Relaxed point defects in Ti3SnO8 (Immm)

Each is one defect in a periodic cell, named by the atoms that it adds and removes. Nearby atoms may have rearranged, and its site needn't be the most stable one. Unless it was free, the lattice is the bulk crystal's, which may come from another functional.

Al in place of one Ti atom (AlO64Sn8Ti23, charge +1), loosely relaxed in r2SCAN:
96
Lattice="6.0316 6.5645 -6.5685 6.0316 6.5645 6.5685 6.0316 -6.5645 -6.5685" pbc="T T T"
O 10.488 1.949 -9.89
O 13.694 2.012 -9.812
Sn 12.065 3.267 -9.833
Ti 15.088 3.342 -9.776
Ti 10.365 0.004 -9.678
O 8.98 0 -8.545
O 9.057 3.248 -7.857
O 12.075 3.261 -7.808
O 15.093 3.321 -7.822
O 7.433 5.221 -6.684
O 10.613 -1.317 -6.623
O 7.463 1.299 -6.551
O 10.645 1.286 -6.61
Ti 7.52 3.306 -6.597
Ti 10.539 3.251 -6.586
O 10.656 5.213 -6.598
O 13.507 5.249 -6.555
Sn 9.047 6.447 -6.554
Ti 7.512 -3.141 -6.492
O 7.474 -1.301 -6.534
Sn 9.047 0.019 -6.507
Ti 13.559 3.264 -6.531
O 16.689 5.259 -6.511
Sn 15.1 6.552 -6.534
O 6.014 -3.264 -5.299
O 9.056 -3.259 -5.292
O 6.035 3.269 -5.319
O 9.059 3.287 -5.317
O 12.063 3.259 -5.313
O 6.61 7.04 -5.075
O 12.052 6.56 -4.566
O 6.016 0.007 -4.544
O 9.055 0.001 -4.496
O 9.146 6.528 -4.541
O 15.075 6.564 -4.497
O 7.609 4.623 -3.365
Ti 13.476 6.555 -3.357
O 4.45 -1.969 -3.258
O 7.596 -1.949 -3.28
Ti 4.531 -0.003 -3.341
Ti 7.512 0.025 -3.303
O 4.455 1.971 -3.278
O 7.609 1.976 -3.284
O 10.484 1.969 -3.291
O 13.637 1.954 -3.322
Sn 6.033 3.306 -3.282
Ti 9.042 3.321 -3.308
Sn 12.067 3.272 -3.263
O 4.437 4.607 -3.312
O 13.64 4.595 -3.274
Ti 7.625 6.626 -3.278
Ti 10.57 6.589 -3.304
O 10.481 8.539 -3.272
O 13.64 8.524 -3.298
Sn 12.065 9.84 -3.289
Ti 10.517 0.029 -3.199
Ti 3.009 3.255 -3.235
O 10.502 4.59 -3.247
O 6.035 6.556 -2.324
O 9.056 6.573 -2.052
O 2.978 0.041 -2.011
O 6.027 0.011 -2.022
O 9.043 -0.01 -2.018
O 12.083 6.575 -2.018
O 6.022 3.261 -1.253
O 9.035 3.275 -1.283
O 2.954 3.2 -1.249
O 12.122 3.207 -1.22
O 12.045 9.822 -1.249
Ti 6.036 -0.002 -0.09
O 10.652 1.263 -0.051
Ti 12.009 6.626 -0.058
O 4.556 1.272 -0.005
O 7.476 1.293 0.007
Ti 4.486 3.242 0.028
Ti 10.534 3.177 -0.01
Ti 7.53 3.258 -0.03
O 7.451 5.236 -0.035
O 10.643 5.235 -0.035
Sn 9.044 6.516 -0.002
O 7.466 7.841 -0.033
O 10.6 7.869 0.001
Ti 10.536 9.891 0.04
Ti 6.031 6.534 0.172
O 1.312 1.162 0.361
O 6.015 3.267 1.238
O 9.051 3.264 1.249
O 9.042 9.828 1.273
O 9.047 6.547 2.041
O 6.022 6.551 2.014
Ti 9.048 3.275 3.272
O 4.48 4.616 3.294
O 7.613 4.59 3.27
Ti 7.558 6.556 3.337
O 6.049 6.585 4.554
Al 5.971 6.446 6.367

Al in place of one Ti atom (AlO64Sn8Ti23, charge +3), loosely relaxed in r2SCAN:
96
Lattice="6.0316 6.5645 -6.5685 6.0316 6.5645 6.5685 6.0316 -6.5645 -6.5685" pbc="T T T"
O 13.666 1.985 -9.916
Ti 10.558 0 -9.84
O 10.487 1.967 -9.84
Ti 9.053 3.282 -9.833
Ti 15.076 3.281 -9.609
O 9.045 -0.002 -8.595
O 12.079 0.021 -8.581
O 9.048 3.281 -7.836
O 12.059 3.281 -7.826
O 15.074 3.281 -7.81
O 8.979 -3.283 -7.332
Ti 6.038 -6.546 -6.568
Al 7.279 -3.284 -6.569
O 7.402 -1.351 -6.568
O 10.664 -1.321 -6.567
Sn 9.03 -0.066 -6.567
Ti 6.038 -0.023 -6.569
Ti 12.064 0.019 -6.567
O 7.479 1.311 -6.567
O 10.607 1.309 -6.567
Ti 7.571 3.28 -6.567
Ti 10.515 3.281 -6.57
Ti 13.468 3.281 -6.565
O 13.507 5.231 -6.568
O 16.644 5.227 -6.567
O 7.479 5.251 -6.568
O 10.606 5.253 -6.568
Ti 12.064 6.543 -6.566
Sn 15.079 6.546 -6.567
O 8.98 -3.282 -5.81
O 5.984 -3.282 -5.324
O 6.036 3.282 -5.319
O 9.048 3.282 -5.3
O 12.059 3.282 -5.308
O 15.074 3.283 -5.323
O 12.08 0.02 -4.554
O 12.079 6.542 -4.554
O 6.013 0.023 -4.549
O 9.045 -0.004 -4.54
O 6.014 6.539 -4.549
O 15.079 6.544 -4.519
O 9.045 6.564 -4.54
Ti 15.076 3.282 -3.526
O 10.466 8.555 -3.356
Sn 6.039 -3.283 -3.314
O 4.455 -1.969 -3.27
O 7.635 -1.987 -3.345
Ti 4.527 -0.001 -3.271
Ti 7.536 0.002 -3.293
Ti 10.558 -0.001 -3.292
O 7.612 1.968 -3.295
O 10.486 1.966 -3.297
Sn 6.033 3.282 -3.289
Ti 9.054 3.282 -3.306
Sn 12.07 3.281 -3.254
O 7.612 4.595 -3.294
O 10.486 4.596 -3.295
Ti 7.536 6.561 -3.293
Ti 10.558 6.564 -3.293
Ti 13.568 6.566 -3.276
O 13.643 8.533 -3.272
Sn 12.064 9.846 -3.278
O 4.434 1.991 -3.211
O 13.666 1.986 -3.22
O 4.434 4.572 -3.209
O 13.665 4.578 -3.22
O 3.014 0.002 -2.026
O 6.047 -0.022 -2.012
O 9.048 -0.02 -2.047
O 9.048 6.584 -2.047
O 12.044 6.588 -2.017
O 6.112 3.28 -1.263
O 9.064 3.281 -1.283
O 12.014 3.281 -1.243
O 12.066 9.845 -1.247
Sn 2.998 0.064 0.002
O 1.371 1.349 0.002
O 4.632 1.32 0.002
O 7.481 1.314 0.002
O 10.608 1.306 0.002
Ti 4.8 3.281 0.001
Ti 7.687 3.281 0
Ti 10.562 3.281 0
O 7.481 5.248 0.001
O 10.608 5.257 0
Sn 9.047 6.581 0.001
O 7.476 7.897 0.002
O 10.612 7.9 0.002
Ti 10.638 9.845 0.002
O 6.113 3.282 1.264
O 9.064 3.282 1.285
O 9.048 6.583 2.049
O 4.434 4.571 3.213
O 7.611 4.595 3.297
Ti 7.537 6.561 3.292
O 6.013 6.54 4.551

Al in place of one Ti atom (AlO64Sn8Ti23, charge +2, atomic moments summing to 0.9 μB), loosely relaxed in r2SCAN:
96
Lattice="6.0316 6.5645 -6.5685 6.0316 6.5645 6.5685 6.0316 -6.5645 -6.5685" pbc="T T T"
O 13.666 1.987 -9.918
Ti 10.56 0.001 -9.839
O 10.485 1.968 -9.84
Ti 9.054 3.282 -9.835
Ti 15.076 3.281 -9.605
O 9.045 -0.002 -8.594
O 12.08 0.022 -8.582
O 9.048 3.281 -7.834
O 12.059 3.28 -7.826
O 15.073 3.28 -7.808
O 8.98 -3.283 -7.334
Ti 6.038 -6.545 -6.569
Al 7.279 -3.284 -6.568
O 7.404 -1.349 -6.568
O 10.663 -1.32 -6.568
Sn 9.029 -0.057 -6.568
Ti 6.037 -0.025 -6.569
Ti 12.064 0.019 -6.566
O 7.476 1.311 -6.567
O 10.609 1.309 -6.567
Ti 7.573 3.28 -6.567
Ti 10.507 3.282 -6.57
Ti 13.464 3.281 -6.566
O 13.508 5.231 -6.568
O 16.643 5.226 -6.567
O 7.477 5.251 -6.568
O 10.609 5.253 -6.568
Ti 12.064 6.543 -6.566
Sn 15.081 6.546 -6.568
O 8.979 -3.282 -5.802
O 5.984 -3.282 -5.323
O 6.036 3.282 -5.32
O 9.048 3.282 -5.301
O 12.059 3.282 -5.309
O 15.074 3.283 -5.327
O 12.08 0.021 -4.553
O 12.08 6.542 -4.553
O 6.013 0.023 -4.546
O 9.045 -0.004 -4.541
O 6.013 6.54 -4.546
O 15.079 6.542 -4.519
O 9.045 6.564 -4.541
Ti 15.076 3.283 -3.529
O 10.465 8.557 -3.358
Sn 6.036 -3.283 -3.313
O 4.454 -1.97 -3.271
O 7.635 -1.99 -3.347
Ti 4.529 -0.002 -3.27
Ti 7.535 0.003 -3.295
Ti 10.559 0 -3.291
O 7.612 1.97 -3.295
O 10.485 1.967 -3.296
Sn 6.033 3.282 -3.29
Ti 9.055 3.282 -3.303
Sn 12.067 3.282 -3.253
O 7.612 4.593 -3.294
O 10.485 4.595 -3.295
Ti 7.535 6.559 -3.294
Ti 10.559 6.562 -3.292
Ti 13.567 6.567 -3.276
O 13.644 8.534 -3.273
Sn 12.065 9.846 -3.277
O 4.433 1.992 -3.21
O 13.667 1.988 -3.219
O 4.433 4.571 -3.207
O 13.666 4.575 -3.218
O 3.014 0.002 -2.025
O 6.048 -0.022 -2.013
O 9.048 -0.021 -2.048
O 9.048 6.585 -2.048
O 12.044 6.588 -2.02
O 6.112 3.28 -1.266
O 9.063 3.28 -1.28
O 12.015 3.28 -1.244
O 12.067 9.845 -1.247
Sn 2.998 0.056 0.001
O 1.373 1.347 0.002
O 4.631 1.319 0.002
O 7.481 1.313 0.002
O 10.609 1.304 0.002
Ti 4.804 3.281 0
Ti 7.686 3.281 0
Ti 10.566 3.28 0.001
O 7.481 5.25 0.001
O 10.609 5.258 0.001
Sn 9.05 6.581 0.001
O 7.477 7.897 0.002
O 10.611 7.902 0.002
Ti 10.639 9.845 0
O 6.111 3.282 1.267
O 9.063 3.282 1.282
O 9.047 6.584 2.05
O 4.433 4.57 3.211
O 7.612 4.593 3.297
Ti 7.536 6.56 3.291
O 6.012 6.541 4.549

Al in place of one Ti atom (AlO168Sn21Ti62, charge -1), relaxed in r2SCAN:
252
Lattice="-6.0316 0 -13.1369 0 13.129 6.5685 15.0789 -3.2823 -3.2842" pbc="T T T"
Ti 10.528 -3.281 -13.172
O 1.433 -1.312 -13.135
O 4.586 -1.309 -13.133
O 7.469 -1.308 -13.133
Sn -3.052 0.002 -13.134
Ti -0.019 -0.002 -13.132
Sn 3.007 0.002 -13.132
Ti 6.027 -0.001 -13.137
Sn 9.047 0.006 -13.131
O 1.432 1.315 -13.136
O 4.587 1.313 -13.138
O 7.467 1.315 -13.136
O -0.002 3.282 -11.888
O 3.014 3.283 -11.864
O 6.029 3.282 -11.889
O 9.047 3.287 -11.871
O -3.016 0.003 -11.095
O 0.001 0.002 -11.121
O 3.015 0.004 -11.096
O 6.027 0.004 -11.12
O 9.046 0.005 -11.096
O 6.031 6.579 -11.123
O 9.047 6.568 -11.102
O 7.61 -1.963 -9.854
O 10.486 -1.964 -9.854
Ti 1.489 0.003 -9.85
Ti 7.531 0.033 -9.851
O -1.573 1.974 -9.85
O 1.578 1.973 -9.851
O 10.485 1.974 -9.851
Ti -3.014 3.28 -9.854
Sn 0.003 3.287 -9.85
Ti 3.019 3.284 -9.851
Ti 9.048 3.359 -9.853
O -4.452 4.597 -9.853
O -1.575 4.597 -9.856
O 1.58 4.599 -9.853
O 4.458 4.599 -9.851
O 7.608 4.602 -9.851
Ti -4.531 6.566 -9.853
Ti -1.501 6.567 -9.854
Ti 1.505 6.571 -9.854
Ti 4.537 6.57 -9.854
Ti 7.543 6.653 -9.853
O 4.47 8.539 -9.853
O 7.652 8.559 -9.852
Ti -1.513 0.002 -9.83
Ti 4.527 0.005 -9.849
Ti 10.559 0.032 -9.848
O -4.455 1.974 -9.849
O 4.456 1.976 -9.85
O 7.609 1.974 -9.85
Sn 6.039 3.286 -9.85
O -3.011 0.001 -8.606
O -0.001 0 -8.581
O 3.014 0.002 -8.604
O 6.028 0.004 -8.581
O 9.047 0.002 -8.602
O -3.012 6.566 -8.609
O 0.001 6.566 -8.584
O 3.018 6.568 -8.607
O 6.029 6.578 -8.583
O 9.048 6.567 -8.605
O 9.048 9.849 -7.857
O -3.013 3.285 -7.836
O 0 3.284 -7.814
O 3.016 3.284 -7.836
O 6.031 3.281 -7.81
O 9.047 3.286 -7.83
O 3.015 9.849 -7.84
O 6.03 9.849 -7.813
O -3.013 9.861 -7.84
O -0.001 9.851 -7.818
O 4.592 -1.312 -6.567
O 7.469 -1.311 -6.567
O 10.622 -1.31 -6.567
Sn -3.016 0.001 -6.568
Sn 3.01 -0.003 -6.564
Ti 6.028 -0.001 -6.567
Sn 9.045 0.001 -6.564
Ti 12.062 -0.001 -6.563
O -1.436 1.314 -6.566
O 1.436 1.313 -6.565
O 4.59 1.312 -6.565
O 7.469 1.314 -6.563
O 10.622 1.314 -6.562
Ti -1.52 3.28 -6.569
Ti 1.514 3.277 -6.566
Ti 4.515 3.282 -6.563
Ti 7.548 3.282 -6.568
Ti 10.548 3.282 -6.568
O -1.44 5.255 -6.57
O 1.438 5.252 -6.571
O 4.591 5.252 -6.572
O 7.467 5.252 -6.569
O 10.626 5.252 -6.569
Sn -3.022 6.567 -6.569
Ti -0.003 6.564 -6.57
Sn 3.013 6.564 -6.57
Ti 6.029 6.569 -6.575
Sn 9.046 6.561 -6.565
O -4.592 7.883 -6.568
O -1.442 7.88 -6.57
O 1.438 7.879 -6.571
O 4.589 7.877 -6.568
O 7.469 7.877 -6.567
O 10.623 7.876 -6.567
Ti 4.529 9.849 -6.555
Ti 7.568 9.849 -6.604
Ti -4.522 9.934 -6.57
Ti -1.515 9.85 -6.568
Ti 1.522 9.851 -6.578
O -4.635 11.841 -6.568
O -1.455 11.822 -6.568
Ti -0.003 -0.019 -6.548
O -3.015 3.285 -5.297
O 0 3.288 -5.323
O 3.015 3.284 -5.298
O 6.029 3.284 -5.319
O 9.047 3.283 -5.295
O 12.064 3.285 -5.323
O 3.014 9.849 -5.298
O 6.027 9.848 -5.324
O 9.047 9.85 -5.309
O -3.014 9.86 -5.299
O 0 9.85 -5.324
O 6.032 0.001 -4.554
O 12.062 -0.011 -4.553
O 0 6.566 -4.557
O 6.032 6.565 -4.554
O 12.062 6.565 -4.554
O 0.001 0 -4.542
O 3.021 0.002 -4.528
O 9.047 -0.001 -4.527
O -3.017 6.564 -4.529
O 3.017 6.565 -4.533
O 9.047 6.562 -4.529
O 10.502 -1.972 -3.284
O 13.683 -1.991 -3.284
Ti 13.569 -0.085 -3.281
Ti 4.517 0.001 -3.298
Ti 7.525 -0.001 -3.273
Ti 10.562 -0.001 -3.284
O -1.577 1.973 -3.285
O 1.578 1.973 -3.285
O 4.458 1.973 -3.284
O 7.61 1.971 -3.28
O 10.489 1.97 -3.282
O 13.639 1.966 -3.283
Sn 0.001 3.288 -3.286
Ti 3.018 3.28 -3.276
Sn 6.034 3.286 -3.282
Ti 9.05 3.285 -3.281
Sn 12.069 3.282 -3.283
O -1.579 4.597 -3.282
O 1.58 4.598 -3.283
O 4.456 4.597 -3.28
O 7.609 4.597 -3.28
O 10.488 4.594 -3.282
Ti -1.501 6.567 -3.283
Ti 1.499 6.568 -3.284
Ti 4.532 6.568 -3.288
Ti 7.533 6.573 -3.286
Ti 10.567 6.57 -3.283
O -1.575 8.535 -3.289
O 1.578 8.535 -3.288
O 4.457 8.537 -3.287
O 7.611 8.536 -3.286
O 10.482 8.536 -3.285
Sn 0.002 9.849 -3.287
Ti -3.015 9.851 -3.288
Ti 3.019 9.85 -3.285
Sn 6.037 9.853 -3.288
Ti 9.049 9.87 -3.302
O -1.575 11.159 -3.284
O 1.578 11.161 -3.285
O 4.455 11.162 -3.285
Ti -1.48 0.001 -3.248
Ti 1.479 0 -3.246
O -0.001 0.001 -1.995
O 3.016 0.001 -2.038
O 6.032 0 -2.011
O 9.048 -0.002 -2.033
O 12.06 -0.011 -2.012
O 0 6.563 -2.021
O 3.016 6.569 -2.042
O 6.031 6.566 -2.015
O 9.047 6.565 -2.037
O 12.06 6.564 -2.015
O 3.017 3.271 -1.269
O 9.046 3.283 -1.267
O 3.019 9.846 -1.271
O 9.048 9.849 -1.271
O -0.001 3.283 -1.247
O 6.029 3.281 -1.244
O 12.06 3.283 -1.243
O 0 9.847 -1.25
O 6.032 9.847 -1.248
O 12.058 9.848 -1.246
Al 0 0.001 0.001
O 1.396 1.291 0.001
O 4.577 1.31 0.001
Ti 1.504 3.196 0.001
Ti 4.51 3.279 0.002
Ti 7.542 3.278 0.003
Ti 10.548 3.283 0.002
Ti 13.579 3.283 0.002
O 1.439 5.247 0
O 4.589 5.25 0
O 7.467 5.251 0.002
O 10.622 5.252 0.004
O 13.499 5.252 0.001
Ti 0 6.492 0.002
Sn 3.008 6.563 -0.002
Ti 6.028 6.565 -0.001
Sn 9.044 6.562 -0.002
Ti 12.061 6.569 0.002
O -1.437 7.876 -0.001
O 1.438 7.876 -0.002
O 4.591 7.874 -0.002
O 7.469 7.876 -0.001
O 10.62 7.876 -0.001
O 13.502 7.876 -0.002
Ti -1.512 9.818 -0.003
Ti 1.516 9.818 -0.001
Ti 4.52 9.845 -0.003
Ti 7.558 9.847 0
Ti 10.561 9.848 -0.022
O -1.439 11.814 0.002
O 1.437 11.813 0.002
O 0.001 9.844 1.244
O 6.032 9.846 1.245
O 12.063 9.847 1.244
O 0 3.282 1.251
O 3.016 3.27 1.272
O 3.02 9.845 1.268
O 9.045 9.847 1.27
O 0 6.562 2.02
O 3.018 6.567 2.038
O 6.033 6.567 2.013
O 9.049 6.568 2.036
O 1.581 8.534 3.284
O 4.46 8.535 3.286
O 7.615 8.534 3.284
Sn 0.001 9.843 3.279
Sn 6.04 9.847 3.281
Sn 12.099 9.848 3.283
Ti 3.02 9.851 3.286
Ti 9.066 9.851 3.279
O 1.579 11.158 3.282
O 4.461 11.159 3.282
O 7.614 11.161 3.284

Pb in place of one Ti atom (O64PbSn8Ti23), loosely relaxed in r2SCAN:
96
Lattice="6.0316 6.5645 -6.5685 6.0316 6.5645 6.5685 6.0316 -6.5645 -6.5685" pbc="T T T"
O 10.481 1.965 -9.856
O 13.648 1.965 -9.855
Sn 12.065 3.272 -9.858
Ti 10.544 -0.002 -9.805
O 9.033 -0.001 -8.594
O 9.064 -3.252 -7.844
O 9.063 3.248 -7.843
O 12.064 3.258 -7.82
Ti 7.56 -3.255 -6.569
O 7.467 -1.31 -6.57
O 10.622 -1.307 -6.571
Ti 6.033 0.003 -6.571
Sn 9.044 -0.002 -6.57
O 7.467 1.306 -6.569
O 10.621 1.304 -6.569
Ti 7.561 3.257 -6.569
Ti 10.554 3.258 -6.571
Ti 13.576 3.257 -6.569
O 7.636 5.187 -6.571
O 10.657 5.235 -6.571
O 13.471 5.234 -6.571
O 16.494 5.189 -6.571
O 6.033 -3.313 -5.331
O 9.064 -3.25 -5.296
O 9.063 3.249 -5.296
O 6.033 3.311 -5.33
O 12.064 3.26 -5.32
O 6.033 -0.002 -4.561
O 12.064 6.562 -4.553
O 9.032 -0.003 -4.546
O 9.059 6.561 -4.517
O 15.07 6.561 -4.517
O 6.034 6.562 -4.441
Ti 3.017 -3.284 -3.285
O 4.461 -1.974 -3.286
O 7.605 -1.974 -3.286
Ti 4.54 -0.002 -3.279
Ti 7.526 -0.002 -3.28
Ti 10.542 -0.002 -3.331
O 4.461 1.97 -3.287
O 7.606 1.969 -3.287
O 10.481 1.965 -3.286
O 13.648 1.965 -3.286
Ti 3.017 3.281 -3.285
Sn 6.033 3.288 -3.289
Ti 9.048 3.281 -3.286
Sn 12.065 3.273 -3.282
O 4.45 4.596 -3.286
O 7.616 4.595 -3.285
O 10.492 4.591 -3.284
O 13.637 4.591 -3.284
Ti 10.572 6.563 -3.293
Ti 13.558 6.562 -3.295
O 10.492 8.534 -3.286
O 13.637 8.534 -3.286
Ti 7.556 6.563 -3.239
O 3.028 -0.002 -2.055
O 9.039 -0.001 -2.054
O 6.033 -0.001 -2.018
O 6.034 6.564 -1.985
O 9.066 6.564 -2.025
O 12.065 6.563 -2.01
O 6.033 3.301 -1.252
O 9.034 3.313 -1.275
O 9.035 9.812 -1.275
O 12.065 3.25 -1.241
O 12.065 9.873 -1.241
Pb 0.006 0.002 -0.001
Sn 3.089 -0.002 -0.002
Ti 6.034 -0.001 -0.004
Sn 8.973 -0.001 -0.001
O 4.626 1.326 -0.001
O 7.439 1.327 -0.001
O 1.606 1.376 -0.001
O 10.46 1.374 -0.001
Ti 4.521 3.304 -0.003
Ti 7.543 3.304 0
Ti 10.535 3.309 -0.003
O 7.475 5.258 -0.002
O 10.63 5.255 -0.002
Ti 6.033 6.563 -0.001
Sn 9.053 6.563 -0.002
O 7.476 7.869 -0.001
O 10.63 7.871 -0.001
Ti 10.536 9.821 -0.002
O 6.033 3.303 1.249
O 9.035 3.314 1.272
O 9.035 9.814 1.272
O 6.034 6.563 1.982
O 9.066 6.562 2.022
Ti 7.556 6.563 3.234
Ti 3.017 3.281 3.283
Sn 6.033 3.288 3.286
O 4.45 4.596 3.284
O 7.617 4.596 3.284
O 6.034 6.563 4.438

Pb in place of one Ti atom (O64PbSn8Ti23, charge +2), loosely relaxed in r2SCAN:
96
Lattice="6.0316 6.5645 -6.5685 6.0316 6.5645 6.5685 6.0316 -6.5645 -6.5685" pbc="T T T"
O 10.496 1.957 -9.905
O 13.708 2.03 -9.776
Ti 9.043 3.262 -9.839
Sn 12.071 3.283 -9.839
Ti 15.101 3.317 -9.789
Ti 10.353 0.013 -9.689
O 8.968 0.009 -8.553
O 9.066 3.209 -7.86
O 12.061 3.262 -7.814
O 10.605 -1.308 -6.669
O 7.444 1.276 -6.577
O 10.632 1.286 -6.643
Ti 10.544 3.25 -6.596
O 7.694 5.143 -6.591
O 10.668 5.22 -6.594
O 13.463 5.243 -6.561
Ti 7.534 -3.179 -6.513
O 7.479 -1.31 -6.548
Sn 9.046 0.009 -6.533
Ti 7.559 3.159 -6.532
Ti 13.543 3.251 -6.533
Sn 9.137 6.535 -6.543
O 16.346 5.121 -6.359
O 6.012 -3.254 -5.307
O 9.079 -3.218 -5.283
O 9.064 3.222 -5.316
O 12.058 3.246 -5.316
O 6.035 3.295 -5.327
O 6.712 7.184 -5.014
O 6.015 -0.009 -4.558
O 12.053 -0.004 -4.637
O 12.055 6.566 -4.563
O 9.016 0.016 -4.538
O 9.181 6.556 -4.517
O 15.042 6.612 -4.488
O 7.613 4.638 -3.38
O 4.448 -1.959 -3.255
O 7.603 -1.939 -3.272
Ti 4.55 -0.006 -3.28
Ti 10.489 0.032 -3.345
O 4.463 1.978 -3.276
O 7.599 1.983 -3.284
O 10.475 1.978 -3.312
O 13.638 1.966 -3.337
Sn 6.029 3.317 -3.283
Ti 9.044 3.302 -3.271
Sn 12.064 3.278 -3.262
O 4.431 4.623 -3.338
O 10.499 4.594 -3.252
O 13.642 4.598 -3.28
Ti 7.662 6.616 -3.255
Ti 10.594 6.581 -3.266
Ti 13.47 6.557 -3.324
O 13.62 8.545 -3.271
Ti 7.515 0.013 -3.246
Ti 3.01 3.253 -3.24
O 10.509 8.558 -3.247
O 6.035 6.565 -2.323
O 12.082 0.077 -2.203
O 6.024 0.01 -2.019
O 9.056 0.007 -2.035
O 2.973 0.061 -2.023
O 12.088 6.549 -1.997
O 9.08 6.578 -2.036
O 6.026 3.3 -1.254
O 9.034 3.276 -1.287
O 9.055 9.839 -1.252
O 2.942 3.187 -1.246
O 12.114 3.185 -1.214
O 12.034 9.983 -1.208
Pb 11.979 12.747 -0.226
O 7.455 5.249 -0.064
O 7.459 7.842 -0.08
Ti 6.024 -0.019 -0.024
Sn 8.945 0.043 0.036
O 4.606 1.319 -0.008
O 7.411 1.336 -0.003
O 10.551 1.27 -0.014
Ti 10.528 3.192 0.021
Ti 4.512 3.288 0.045
Ti 7.525 3.294 -0.029
O 10.618 5.217 -0.038
Sn 9.031 6.522 -0.012
Ti 12.013 6.492 0.027
O 10.619 7.826 -0.016
Ti 10.481 9.719 0.034
Ti 6.025 6.557 0.077
O 1.463 1.263 0.44
O 6.016 3.316 1.25
O 9.046 3.274 1.25
O 9.001 9.727 1.279
O 9.083 6.564 2.01
Ti 7.61 6.575 3.215
Sn 6.039 3.317 3.307
O 4.474 4.645 3.297
O 7.63 4.616 3.264

Pb in place of one Ti atom (O64PbSn8Ti23, charge -2), loosely relaxed in r2SCAN:
96
Lattice="6.0316 6.5645 -6.5685 6.0316 6.5645 6.5685 6.0316 -6.5645 -6.5685" pbc="T T T"
O 10.485 1.968 -9.875
O 13.656 1.969 -9.873
Sn 12.069 3.271 -9.857
Ti 10.564 0.002 -9.804
O 9.025 0.003 -8.586
O 9.108 -3.193 -7.865
O 9.104 3.203 -7.864
O 12.069 3.244 -7.825
Pb 6.042 -6.548 -6.57
Ti 7.558 -3.272 -6.568
O 7.469 -1.303 -6.571
O 10.625 -1.3 -6.571
Ti 6.037 0.007 -6.571
Sn 9.041 0.002 -6.571
O 7.469 1.308 -6.57
O 10.623 1.303 -6.569
Ti 10.554 3.247 -6.571
Ti 13.59 3.249 -6.568
Ti 7.571 3.282 -6.569
O 7.791 5.095 -6.573
O 16.357 5.101 -6.569
O 10.68 5.229 -6.57
O 13.457 5.234 -6.57
O 6.039 -3.329 -5.328
O 9.107 -3.193 -5.275
O 9.104 3.205 -5.277
O 12.068 3.246 -5.315
O 6.041 3.333 -5.328
O 6.039 0.003 -4.557
O 9.024 0.001 -4.555
O 12.069 6.567 -4.55
O 9.076 6.566 -4.511
O 15.064 6.565 -4.511
O 6.04 6.566 -4.335
Ti 3.023 -3.279 -3.282
O 4.473 -1.971 -3.286
O 7.603 -1.972 -3.286
Ti 4.537 0.004 -3.281
Ti 7.538 0.004 -3.284
Ti 10.564 0.002 -3.336
O 4.474 1.977 -3.288
O 7.605 1.976 -3.287
O 10.484 1.968 -3.267
O 13.655 1.969 -3.268
Ti 3.022 3.286 -3.28
Sn 6.039 3.297 -3.29
Ti 9.055 3.286 -3.289
Sn 12.07 3.272 -3.283
O 4.456 4.602 -3.305
O 7.624 4.602 -3.304
O 10.505 4.593 -3.284
O 13.635 4.593 -3.284
Ti 10.569 6.569 -3.289
Ti 13.571 6.569 -3.29
O 10.505 8.542 -3.285
O 13.636 8.541 -3.286
Ti 7.545 6.567 -3.231
O 3.045 0.003 -2.06
O 9.033 0.002 -2.061
O 6.038 0.003 -2.02
O 9.086 6.568 -2.016
O 12.071 6.569 -2.014
O 6.039 6.569 -1.941
O 6.039 3.322 -1.257
O 9.004 3.368 -1.293
O 9.005 9.771 -1.291
O 12.069 3.234 -1.243
O 12.072 9.896 -1.244
Sn 3.115 0.002 -0.002
Ti 6.035 0.005 -0.003
Sn 8.967 0.002 -0.001
O 4.65 1.338 -0.001
O 7.426 1.334 -0.001
O 1.769 1.482 -0.003
O 10.313 1.475 0.001
Ti 4.514 3.323 -0.003
Ti 7.547 3.323 0
Ti 10.521 3.29 -0.004
O 7.487 5.266 -0.002
O 10.641 5.261 -0.002
Ti 6.039 6.569 -0.002
Sn 9.07 6.567 -0.002
O 7.487 7.869 -0.001
O 10.64 7.875 0
Ti 10.536 9.849 -0.003
O 6.039 3.324 1.254
O 9.003 3.371 1.29
O 9.006 9.771 1.288
O 6.039 6.568 1.938
O 9.086 6.567 2.013
Ti 7.545 6.567 3.229
Ti 3.022 3.286 3.277
Sn 6.04 3.296 3.287
O 4.455 4.602 3.303
O 7.623 4.602 3.302
O 6.04 6.568 4.332
